Relaxed structures from a DFT study of an adlayer of atomic N on Si-terminated C49-TiSi2(021) (axes a < c < b)

They can include metastable forms and reference structures, such as a clean host or a free molecule. Learned potentials proposed many of the starting structures, and made any amorphous part.

A slab (N20Si60Ti30), relaxed in rev-vdW-DF2 with the first 50 atoms held:
110
Lattice="11.7086 0 0 -1.6479 11.592 0 0 0 22.5" pbc="T T F"
Si 1.822 2.099 6
Si 10.859 4.418 6
Si 8.188 6.736 6
Si 5.517 9.055 6
Si 2.845 11.373 6
Si 8.806 2.053 6.371
Si 6.135 4.371 6.371
Si 3.464 6.689 6.371
Si 0.793 9.008 6.371
Si 9.83 11.326 6.371
Ti 7.108 0.096 7.026
Ti 4.437 2.414 7.026
Ti 1.766 4.732 7.026
Ti -0.906 7.051 7.026
Ti 8.132 9.369 7.026
Ti 11.299 2.226 7.299
Ti 8.627 4.544 7.299
Ti 5.956 6.863 7.299
Ti 3.285 9.181 7.299
Ti 0.614 11.499 7.299
Si 9.6 0.269 7.954
Si 6.929 2.587 7.954
Si 4.258 4.906 7.954
Si 1.586 7.224 7.954
Si -1.085 9.543 7.954
Si 4.876 0.222 8.325
Si 2.205 2.541 8.325
Si -0.466 4.859 8.325
Si 8.571 7.177 8.325
Si 5.9 9.496 8.325
Si 0.732 0.844 9.162
Si 9.77 3.162 9.162
Si 7.098 5.481 9.162
Si 4.427 7.799 9.162
Si 1.756 10.117 9.162
Si 7.717 0.797 9.533
Si 5.045 3.115 9.533
Si 2.374 5.434 9.533
Si -0.297 7.752 9.533
Si 8.74 10.07 9.533
Ti 3.347 1.158 10.188
Ti 0.676 3.477 10.188
Ti 9.713 5.795 10.188
Ti 7.042 8.114 10.188
Ti 4.371 10.432 10.188
Ti 10.209 0.97 10.46
Ti 7.538 3.289 10.46
Ti 4.866 5.607 10.46
Ti 2.195 7.926 10.46
Ti -0.476 10.244 10.46
Si 5.876 1.345 10.978
Si 0.476 6.032 11.103
Si 9.496 8.279 11.213
Si 6.873 10.565 11.207
Si 3.27 3.676 11.278
Si 10.136 3.555 11.394
Si 1.102 1.165 11.495
Si 7.467 5.849 11.538
Si 4.874 8.181 11.57
Si 2.002 10.656 11.553
Si 0.631 8.798 12.14
Si 6.145 3.937 12.43
Si 9.772 11.13 12.427
Si 8.342 1.953 12.536
Si 3.512 6.507 12.548
Si 1.314 4.016 12.637
Si 4.115 1.567 12.727
Si 10.294 6.503 12.696
Si 7.429 8.619 12.719
Si 4.5 11.418 12.854
Ti 10.925 2.036 13.147
Ti 3.13 9.183 13.18
Ti 8.852 4.465 13.322
N 7.409 0.864 13.623
N 1.042 2.616 13.703
Ti 6.295 6.271 13.792
N 0.984 5.164 13.936
Ti 0.888 7.154 14
Ti 9.888 8.888 13.986
Ti 0.654 10.471 14.072
Ti 7.341 10.976 14.115
Ti 4.325 3.968 14.172
N 4.225 5.986 14.213
N 3.66 1.99 14.375
N 10.44 3.751 14.829
N 10.2 1.016 14.924
N 7.894 5.321 14.91
Si 6.007 8.713 14.883
Ti 5.948 1.653 15.028
Si 0.473 3.876 15.024
Si 3.322 7.237 14.981
N -0.088 8.825 14.962
N 2.234 10.069 15.049
Si 9.863 11.505 15.008
Si 2.027 1.955 15.075
N 4.283 8.645 15.113
N 1.434 0.323 15.233
Si 9.394 2.467 15.186
N 8.96 10.082 15.173
N 5.994 10.382 15.235
Si 4.022 10.44 15.274
Si 8.41 7 15.399
N 5.47 3.69 15.622
N 6.721 7.362 15.551
Si 7.091 4.04 15.651
N 1.86 7.223 15.791
N 7.871 2.585 15.882
N 5.606 0.324 16.108
N 1.531 3.19 16.14
Si 1.264 8.865 16.159

A slab (N20Si60Ti30), relaxed in rev-vdW-DF2 with the first 50 atoms held:
110
Lattice="11.7086 0 0 -1.6479 11.592 0 0 0 22.5" pbc="T T F"
Si 1.822 2.099 6
Si 10.859 4.418 6
Si 8.188 6.736 6
Si 5.517 9.055 6
Si 2.845 11.373 6
Si 8.806 2.053 6.371
Si 6.135 4.371 6.371
Si 3.464 6.689 6.371
Si 0.793 9.008 6.371
Si 9.83 11.326 6.371
Ti 7.108 0.096 7.026
Ti 4.437 2.414 7.026
Ti 1.766 4.732 7.026
Ti -0.906 7.051 7.026
Ti 8.132 9.369 7.026
Ti 11.299 2.226 7.299
Ti 8.627 4.544 7.299
Ti 5.956 6.863 7.299
Ti 3.285 9.181 7.299
Ti 0.614 11.499 7.299
Si 9.6 0.269 7.954
Si 6.929 2.587 7.954
Si 4.258 4.906 7.954
Si 1.586 7.224 7.954
Si -1.085 9.543 7.954
Si 4.876 0.222 8.325
Si 2.205 2.541 8.325
Si -0.466 4.859 8.325
Si 8.571 7.177 8.325
Si 5.9 9.496 8.325
Si 0.732 0.844 9.162
Si 9.77 3.162 9.162
Si 7.098 5.481 9.162
Si 4.427 7.799 9.162
Si 1.756 10.117 9.162
Si 7.717 0.797 9.533
Si 5.045 3.115 9.533
Si 2.374 5.434 9.533
Si -0.297 7.752 9.533
Si 8.74 10.07 9.533
Ti 3.347 1.158 10.188
Ti 0.676 3.477 10.188
Ti 9.713 5.795 10.188
Ti 7.042 8.114 10.188
Ti 4.371 10.432 10.188
Ti 10.209 0.97 10.46
Ti 7.538 3.289 10.46
Ti 4.866 5.607 10.46
Ti 2.195 7.926 10.46
Ti -0.476 10.244 10.46
Si 5.85 1.311 11
Si 3.156 3.648 11.005
Si 9.616 8.259 11.044
Si 0.475 5.963 11.079
Si 6.798 10.607 11.128
Si 1.106 1.245 11.532
Si 10.121 3.598 11.49
Si 7.454 5.83 11.485
Si 4.842 8.269 11.526
Si 2.067 10.529 11.511
Si 0.546 8.868 12.316
Si 5.999 4.1 12.417
Si 3.454 6.492 12.408
Si 9.713 11.11 12.419
Si 8.457 2.047 12.46
Si 3.942 1.864 12.565
Si 7.7 8.853 12.626
Si 1.444 4.022 12.799
Si 4.731 11.245 12.803
Si 9.607 6.743 12.927
Ti 11.115 2.092 13.327
Ti 5.86 6.539 13.299
N 5.06 2.942 13.395
N 2.51 5.347 13.412
N 7.389 0.99 13.501
Ti 8.487 4.425 13.545
Ti 3.171 9.245 13.469
N 8.848 9.911 13.45
Ti 1.125 6.813 13.584
Ti 0.365 11.069 13.601
Ti 7.46 11.481 13.604
Si -0.657 4.985 13.863
N 3.242 1.094 14.014
N 6.826 8.249 14.078
N -0.742 6.752 14.188
Ti 3.97 4.384 14.452
Si 2.231 2.408 14.723
Si 5.9 9.676 14.672
Si 4.511 0.088 14.812
Ti 6.336 2.187 14.831
N 10.37 3.752 14.771
Ti 10.281 8.757 14.802
N 7.558 5.764 14.932
Si 8.1 7.357 14.9
N 1.91 10.292 14.917
N 0.714 1.879 15.134
N 2.24 7.588 15.105
N 9.983 0.928 15.207
Si 3.937 7.455 15.153
N -0.859 10.616 15.164
Si 11.634 0.438 15.256
Si 9.385 2.533 15.337
N 4.891 6.079 15.312
N 4.452 9.042 15.273
N 7.855 3.116 15.468
Si 1.135 8.885 15.546
Si 6.224 4.91 15.577
N 3.142 3.425 15.688
N 5.558 0.885 15.809
N 9.05 8.2 15.972

A slab (N20Si60Ti30), relaxed in rev-vdW-DF2 with the first 50 atoms held:
110
Lattice="11.7086 0 0 -1.6479 11.592 0 0 0 22.5" pbc="T T F"
Si 1.822 2.099 6
Si 10.859 4.418 6
Si 8.188 6.736 6
Si 5.517 9.055 6
Si 2.845 11.373 6
Si 8.806 2.053 6.371
Si 6.135 4.371 6.371
Si 3.464 6.689 6.371
Si 0.793 9.008 6.371
Si 9.83 11.326 6.371
Ti 7.108 0.096 7.026
Ti 4.437 2.414 7.026
Ti 1.766 4.732 7.026
Ti -0.906 7.051 7.026
Ti 8.132 9.369 7.026
Ti 11.299 2.226 7.299
Ti 8.627 4.544 7.299
Ti 5.956 6.863 7.299
Ti 3.285 9.181 7.299
Ti 0.614 11.499 7.299
Si 9.6 0.269 7.954
Si 6.929 2.587 7.954
Si 4.258 4.906 7.954
Si 1.586 7.224 7.954
Si -1.085 9.543 7.954
Si 4.876 0.222 8.325
Si 2.205 2.541 8.325
Si -0.466 4.859 8.325
Si 8.571 7.177 8.325
Si 5.9 9.496 8.325
Si 0.732 0.844 9.162
Si 9.77 3.162 9.162
Si 7.098 5.481 9.162
Si 4.427 7.799 9.162
Si 1.756 10.117 9.162
Si 7.717 0.797 9.533
Si 5.045 3.115 9.533
Si 2.374 5.434 9.533
Si -0.297 7.752 9.533
Si 8.74 10.07 9.533
Ti 3.347 1.158 10.188
Ti 0.676 3.477 10.188
Ti 9.713 5.795 10.188
Ti 7.042 8.114 10.188
Ti 4.371 10.432 10.188
Ti 10.209 0.97 10.46
Ti 7.538 3.289 10.46
Ti 4.866 5.607 10.46
Ti 2.195 7.926 10.46
Ti -0.476 10.244 10.46
Si 5.846 1.32 10.97
Si 0.507 5.974 11.034
Si 9.586 8.231 11.022
Si 3.147 3.64 11.133
Si 6.827 10.604 11.113
Si 10.063 3.64 11.444
Si 1.205 1.31 11.531
Si 7.461 5.831 11.489
Si 4.835 8.208 11.508
Si 2.039 10.453 11.453
Si 8.495 2.017 12.428
Si 5.99 4.04 12.402
Si 0.627 8.655 12.511
Si 9.815 11.222 12.46
Si 3.178 6.737 12.563
Si 7.862 8.878 12.553
Si 4.107 1.461 12.667
Si 1.301 4.22 12.738
Si 4.916 11.166 12.719
Si 9.955 6.643 12.821
Ti 11.203 2.263 13.091
N 4.998 2.846 13.33
Ti 5.848 6.514 13.294
Ti 3.271 9.244 13.305
N 8.925 9.999 13.418
N 7.412 0.978 13.46
Ti 0.704 11.302 13.501
N 2.193 5.587 13.558
N -0.336 7.477 13.55
Ti 8.471 4.491 13.675
Ti 7.542 11.536 13.694
N 7.036 8.155 13.941
Ti 3.8 4.32 14.126
N 10.239 3.61 14.603
Si 6.074 9.545 14.597
Si 3.275 11.522 14.639
Si 8.329 7.203 14.738
Ti -1.258 9.082 14.695
Ti 6.256 2.277 14.803
Ti 0.967 6.527 14.84
Si 2.3 1.881 14.878
N 7.443 5.768 14.946
N 2.079 10.379 14.877
Si 11.483 0.597 15.136
Si 9.267 2.312 15.109
Si 0.138 3.82 15.077
N 4.733 6.013 15.104
Si 3.841 7.47 15.121
N 4.592 8.964 15.131
N -0.783 10.92 15.108
N 0.597 2.128 15.307
N 7.843 3.135 15.281
N 3.078 3.277 15.368
N 9.816 0.752 15.554
Si 6.056 4.928 15.554
N 9.327 8.102 15.72
Si 1.28 9.086 15.652
N 5.63 0.887 15.783
N 2.283 7.671 15.794
N 0.474 5.2 15.907

A slab (N22Si60Ti30), relaxed in rev-vdW-DF2 with the first 50 atoms held:
112
Lattice="11.7086 0 0 -1.6479 11.592 0 0 0 22.5" pbc="T T F"
Si 1.822 2.099 6
Si 10.859 4.418 6
Si 8.188 6.736 6
Si 5.517 9.055 6
Si 2.845 11.373 6
Si 8.806 2.053 6.371
Si 6.135 4.371 6.371
Si 3.464 6.689 6.371
Si 0.793 9.008 6.371
Si 9.83 11.326 6.371
Ti 7.108 0.096 7.026
Ti 4.437 2.414 7.026
Ti 1.766 4.732 7.026
Ti -0.906 7.051 7.026
Ti 8.132 9.369 7.026
Ti 11.299 2.226 7.299
Ti 8.627 4.544 7.299
Ti 5.956 6.863 7.299
Ti 3.285 9.181 7.299
Ti 0.614 11.499 7.299
Si 9.6 0.269 7.954
Si 6.929 2.587 7.954
Si 4.258 4.906 7.954
Si 1.586 7.224 7.954
Si -1.085 9.543 7.954
Si 4.876 0.222 8.325
Si 2.205 2.541 8.325
Si -0.466 4.859 8.325
Si 8.571 7.177 8.325
Si 5.9 9.496 8.325
Si 0.732 0.844 9.162
Si 9.77 3.162 9.162
Si 7.098 5.481 9.162
Si 4.427 7.799 9.162
Si 1.756 10.117 9.162
Si 7.717 0.797 9.533
Si 5.045 3.115 9.533
Si 2.374 5.434 9.533
Si -0.297 7.752 9.533
Si 8.74 10.07 9.533
Ti 3.347 1.158 10.188
Ti 0.676 3.477 10.188
Ti 9.713 5.795 10.188
Ti 7.042 8.114 10.188
Ti 4.371 10.432 10.188
Ti 10.209 0.97 10.46
Ti 7.538 3.289 10.46
Ti 4.866 5.607 10.46
Ti 2.195 7.926 10.46
Ti -0.476 10.244 10.46
Si 5.85 1.326 10.983
Si 0.462 5.974 11.048
Si 6.826 10.608 11.044
Si 9.565 8.235 11.148
Si 3.132 3.631 11.151
Si 1.133 1.284 11.503
Si 10.057 3.652 11.461
Si 7.516 5.817 11.527
Si 4.853 8.248 11.461
Si 2.064 10.468 11.482
Si 3.281 6.518 12.298
Si 8.712 1.889 12.527
Si 3.987 1.702 12.629
Si 6.217 3.995 12.575
Si 0.647 8.666 12.562
Si 9.459 11.419 12.556
Si 1.293 4.358 12.729
Si 7.853 8.906 12.67
Si 4.939 11.357 12.653
Si 10.188 6.535 12.87
Ti 11.261 2.378 13.144
Ti 5.75 6.625 13.152
Ti 3.304 8.947 13.255
Ti 0.28 11.12 13.264
N 5.143 2.799 13.385
N 2.323 5.623 13.508
N 8.388 10.355 13.491
N 7.624 0.862 13.551
N -0.211 7.487 13.667
Ti 8.729 4.338 13.807
N 3.884 10.706 13.844
Ti 3.93 4.396 14.039
N 7.244 7.924 14.019
N 3.362 0.836 14.174
Ti 7.303 11.423 14.734
N 10.492 3.618 14.85
Si 8.56 7.016 14.832
Ti 6.408 2.157 14.923
N 5.042 5.877 14.941
Si 6.005 8.817 14.905
Ti 1.233 6.755 14.989
N -0.622 10.852 15.02
Si 0.035 0.627 15.053
Si 2.647 2.112 15.094
Si 0.45 3.905 15.081
Si 3 11.468 15.108
N 2.996 7.974 15.155
Ti -0.839 8.882 15.153
N 0.949 2.137 15.261
Si 6.404 4.744 15.328
N 7.919 5.524 15.283
N 8.073 2.818 15.504
N 3.301 3.54 15.503
Si 9.637 2.405 15.635
N 6.355 10.247 15.634
Si 4.512 7.34 15.736
Si 1.981 9.312 15.658
N 9.428 8.035 15.792
N 10.26 0.853 15.917
N 0.832 5.286 15.909
N 5.492 1.023 15.975
N 0.667 8.384 16.169

A slab (N22Si60Ti30), relaxed in rev-vdW-DF2 with the first 50 atoms held:
112
Lattice="11.7086 0 0 -1.6479 11.592 0 0 0 22.5" pbc="T T F"
Si 1.822 2.099 6
Si 10.859 4.418 6
Si 8.188 6.736 6
Si 5.517 9.055 6
Si 2.845 11.373 6
Si 8.806 2.053 6.371
Si 6.135 4.371 6.371
Si 3.464 6.689 6.371
Si 0.793 9.008 6.371
Si 9.83 11.326 6.371
Ti 7.108 0.096 7.026
Ti 4.437 2.414 7.026
Ti 1.766 4.732 7.026
Ti -0.906 7.051 7.026
Ti 8.132 9.369 7.026
Ti 11.299 2.226 7.299
Ti 8.627 4.544 7.299
Ti 5.956 6.863 7.299
Ti 3.285 9.181 7.299
Ti 0.614 11.499 7.299
Si 9.6 0.269 7.954
Si 6.929 2.587 7.954
Si 4.258 4.906 7.954
Si 1.586 7.224 7.954
Si -1.085 9.543 7.954
Si 4.876 0.222 8.325
Si 2.205 2.541 8.325
Si -0.466 4.859 8.325
Si 8.571 7.177 8.325
Si 5.9 9.496 8.325
Si 0.732 0.844 9.162
Si 9.77 3.162 9.162
Si 7.098 5.481 9.162
Si 4.427 7.799 9.162
Si 1.756 10.117 9.162
Si 7.717 0.797 9.533
Si 5.045 3.115 9.533
Si 2.374 5.434 9.533
Si -0.297 7.752 9.533
Si 8.74 10.07 9.533
Ti 3.347 1.158 10.188
Ti 0.676 3.477 10.188
Ti 9.713 5.795 10.188
Ti 7.042 8.114 10.188
Ti 4.371 10.432 10.188
Ti 10.209 0.97 10.46
Ti 7.538 3.289 10.46
Ti 4.866 5.607 10.46
Ti 2.195 7.926 10.46
Ti -0.476 10.244 10.46
Si 5.824 1.331 11.011
Si 0.527 5.953 11.046
Si 9.577 8.212 11.047
Si 3.141 3.647 11.101
Si 6.805 10.605 11.128
Si 2.059 10.495 11.444
Si 1.198 1.274 11.514
Si 10.076 3.65 11.475
Si 7.502 5.82 11.519
Si 4.814 8.243 11.486
Si 9.783 11.171 12.433
Si 8.501 2.038 12.455
Si 6.012 4.134 12.502
Si 0.669 8.585 12.475
Si 3.206 6.734 12.568
Si 7.796 8.868 12.585
Si 3.927 1.869 12.667
Si 1.422 4.207 12.755
Si 9.993 6.564 12.85
Si 4.735 11.349 12.767
Ti 11.21 2.224 13.12
Ti 5.796 6.613 13.185
Ti 3.254 9.316 13.306
N 8.924 9.938 13.423
N 7.471 0.969 13.485
N 5.059 2.961 13.46
N -0.272 7.396 13.528
Ti 0.569 11.03 13.49
N 2.361 5.529 13.591
Ti 7.518 11.495 13.679
Ti 8.72 4.345 13.893
N 7.048 8.093 14.013
N 3.357 1.026 14.127
Ti 3.971 4.313 14.608
Si 6.117 9.548 14.613
N 10.521 3.448 14.692
Ti -1.242 8.899 14.654
Si 4.685 0.008 14.809
Ti 1.044 6.458 14.84
Si 8.385 7.173 14.782
N 2.068 10.217 14.897
Si 11.589 0.407 15.009
Ti 6.324 2.293 15.029
N -0.672 10.726 15.038
Si 0.614 3.638 15.1
N 4.907 6.227 15.127
N 4.588 9.08 15.1
N 0.752 1.853 15.225
N 7.721 5.676 15.216
Si 3.872 7.574 15.155
Si 9.512 2.242 15.343
N 2.499 3.492 15.336
N 8.058 3.004 15.378
N 9.938 0.598 15.49
Si 2.514 1.763 15.671
Si 6.184 5.245 15.693
N 5.745 0.772 15.81
N 0.407 5.166 15.812
N 9.336 8.107 15.784
Si 1.305 8.951 15.751
N 5.39 3.816 15.938
N 2.351 7.575 15.909

A slab (N22Si60Ti30), relaxed in rev-vdW-DF2 with the first 50 atoms held:
112
Lattice="11.7086 0 0 -1.6479 11.592 0 0 0 22.5" pbc="T T F"
Si 1.822 2.099 6
Si 10.859 4.418 6
Si 8.188 6.736 6
Si 5.517 9.055 6
Si 2.845 11.373 6
Si 8.806 2.053 6.371
Si 6.135 4.371 6.371
Si 3.464 6.689 6.371
Si 0.793 9.008 6.371
Si 9.83 11.326 6.371
Ti 7.108 0.096 7.026
Ti 4.437 2.414 7.026
Ti 1.766 4.732 7.026
Ti -0.906 7.051 7.026
Ti 8.132 9.369 7.026
Ti 11.299 2.226 7.299
Ti 8.627 4.544 7.299
Ti 5.956 6.863 7.299
Ti 3.285 9.181 7.299
Ti 0.614 11.499 7.299
Si 9.6 0.269 7.954
Si 6.929 2.587 7.954
Si 4.258 4.906 7.954
Si 1.586 7.224 7.954
Si -1.085 9.543 7.954
Si 4.876 0.222 8.325
Si 2.205 2.541 8.325
Si -0.466 4.859 8.325
Si 8.571 7.177 8.325
Si 5.9 9.496 8.325
Si 0.732 0.844 9.162
Si 9.77 3.162 9.162
Si 7.098 5.481 9.162
Si 4.427 7.799 9.162
Si 1.756 10.117 9.162
Si 7.717 0.797 9.533
Si 5.045 3.115 9.533
Si 2.374 5.434 9.533
Si -0.297 7.752 9.533
Si 8.74 10.07 9.533
Ti 3.347 1.158 10.188
Ti 0.676 3.477 10.188
Ti 9.713 5.795 10.188
Ti 7.042 8.114 10.188
Ti 4.371 10.432 10.188
Ti 10.209 0.97 10.46
Ti 7.538 3.289 10.46
Ti 4.866 5.607 10.46
Ti 2.195 7.926 10.46
Ti -0.476 10.244 10.46
Si 5.806 1.361 10.951
Si 3.138 3.658 11.143
Si 0.516 5.948 11.104
Si 9.586 8.242 11.059
Si 6.826 10.612 11.092
Si 10.067 3.643 11.447
Si 2.032 10.492 11.436
Si 7.496 5.813 11.487
Si 4.823 8.25 11.474
Si 1.226 1.291 11.551
Si 8.502 1.928 12.377
Si 5.947 4.088 12.514
Si 9.891 11.156 12.465
Si 3.214 6.701 12.593
Si 0.667 8.661 12.552
Si 7.761 8.966 12.572
Si 4.174 1.521 12.749
Si 1.378 4.384 12.845
Si 10.049 6.643 12.838
Si 4.514 11.443 12.751
Ti 11.173 2.226 13.076
Ti 5.818 6.613 13.128
Ti 3.232 9.284 13.201
N 7.564 0.714 13.315
N 9.005 9.929 13.379
N 4.948 2.941 13.548
N -0.28 7.506 13.588
Ti 0.867 11.237 13.617
Ti 8.505 4.469 13.66
N 2.385 5.603 13.748
Ti 7.659 11.479 13.658
N 7.07 8.046 13.948
N 10.239 3.57 14.594
Ti 3.948 4.332 14.731
Si 8.439 7.184 14.738
Si 6.517 9.507 14.828
Si 2.295 1.782 14.95
Ti -1.184 9.024 14.92
Si 9.282 2.226 15.025
N 7.797 2.961 14.965
Si 0.155 3.828 15.039
N 2.281 10.339 15.023
Si 11.494 0.562 15.122
N 5.105 6.334 15.103
Ti 0.973 6.662 15.1
Si 4.07 7.657 15.062
N -0.715 10.936 15.066
N 0.578 2.1 15.201
Ti 6.078 2.306 15.197
N 7.869 5.662 15.233
N 4.799 9.268 15.171
Si 3.916 10.867 15.165
N 9.843 0.706 15.571
N 2.93 3.175 15.577
Si 6.308 5.268 15.643
N 9.094 8.305 15.772
N 0.438 5.192 15.931
Si 1.729 8.999 15.911
N 5.964 0.639 15.972
N 2.676 7.597 15.991
N 5.45 3.927 16.081
N 0.232 8.362 16.068

A slab (N22Si60Ti30), relaxed in rev-vdW-DF2 with the first 50 atoms held:
112
Lattice="11.7086 0 0 -1.6479 11.592 0 0 0 22.5" pbc="T T F"
Si 1.822 2.099 6
Si 10.859 4.418 6
Si 8.188 6.736 6
Si 5.517 9.055 6
Si 2.845 11.373 6
Si 8.806 2.053 6.371
Si 6.135 4.371 6.371
Si 3.464 6.689 6.371
Si 0.793 9.008 6.371
Si 9.83 11.326 6.371
Ti 7.108 0.096 7.026
Ti 4.437 2.414 7.026
Ti 1.766 4.732 7.026
Ti -0.906 7.051 7.026
Ti 8.132 9.369 7.026
Ti 11.299 2.226 7.299
Ti 8.627 4.544 7.299
Ti 5.956 6.863 7.299
Ti 3.285 9.181 7.299
Ti 0.614 11.499 7.299
Si 9.6 0.269 7.954
Si 6.929 2.587 7.954
Si 4.258 4.906 7.954
Si 1.586 7.224 7.954
Si -1.085 9.543 7.954
Si 4.876 0.222 8.325
Si 2.205 2.541 8.325
Si -0.466 4.859 8.325
Si 8.571 7.177 8.325
Si 5.9 9.496 8.325
Si 0.732 0.844 9.162
Si 9.77 3.162 9.162
Si 7.098 5.481 9.162
Si 4.427 7.799 9.162
Si 1.756 10.117 9.162
Si 7.717 0.797 9.533
Si 5.045 3.115 9.533
Si 2.374 5.434 9.533
Si -0.297 7.752 9.533
Si 8.74 10.07 9.533
Ti 3.347 1.158 10.188
Ti 0.676 3.477 10.188
Ti 9.713 5.795 10.188
Ti 7.042 8.114 10.188
Ti 4.371 10.432 10.188
Ti 10.209 0.97 10.46
Ti 7.538 3.289 10.46
Ti 4.866 5.607 10.46
Ti 2.195 7.926 10.46
Ti -0.476 10.244 10.46
Si 5.822 1.322 11.026
Si 9.571 8.234 11.05
Si 3.143 3.657 11.062
Si 0.513 5.96 11.065
Si 6.8 10.585 11.178
Si 10.094 3.618 11.439
Si 4.827 8.202 11.449
Si 1.122 1.32 11.526
Si 7.483 5.849 11.463
Si 2.072 10.519 11.479
Si 9.636 11.187 12.31
Si 3.283 6.429 12.365
Si 8.448 2.043 12.493
Si 0.623 8.735 12.53
Si 6.088 4.152 12.586
Si 7.881 8.882 12.626
Si 4.035 1.855 12.679
Si 4.847 11.325 12.71
Si 10.186 6.617 12.789
Si 1.689 4.064 13.003
Ti 3.214 8.95 13.133
Ti 5.862 6.719 13.193
Ti 11.049 2.23 13.251
Ti 0.288 11.183 13.301
Ti 8.722 4.57 13.445
N 8.911 10.051 13.442
N 7.503 0.944 13.552
N 5.11 2.968 13.553
N -0.218 7.527 13.594
N 2.553 5.504 13.698
N 7.296 7.848 13.843
N 3.318 0.97 14.134
N 3.969 10.612 14.1
Ti 7.357 11.193 14.11
N 10.224 3.686 14.723
Si 2.428 2.398 14.763
Si 8.571 7.148 14.788
Ti 4.215 4.353 14.893
N 10.144 1.006 14.968
Ti 1.156 6.791 14.961
Ti -0.989 8.968 15.017
Si 0.08 0.664 15.139
Ti 6.403 2.198 15.066
Si 0.129 3.952 15.133
Si 4.55 7.849 15.094
N 2.846 8.046 15.094
N -0.569 10.94 15.124
Si 2.81 11.545 15.116
Si 9.106 2.439 15.17
N 0.753 2.238 15.271
N 8.148 5.587 15.282
N 5.211 6.286 15.309
N 6.642 10.435 15.524
Si 6.566 5.283 15.595
Si 1.848 9.376 15.618
Si 5.038 10.047 15.572
N 9.354 8.17 15.817
N 3.2 3.334 15.899
N 0.626 5.335 15.869
N 5.52 0.927 15.972
N 5.921 3.821 15.96
N 0.531 8.422 16.052
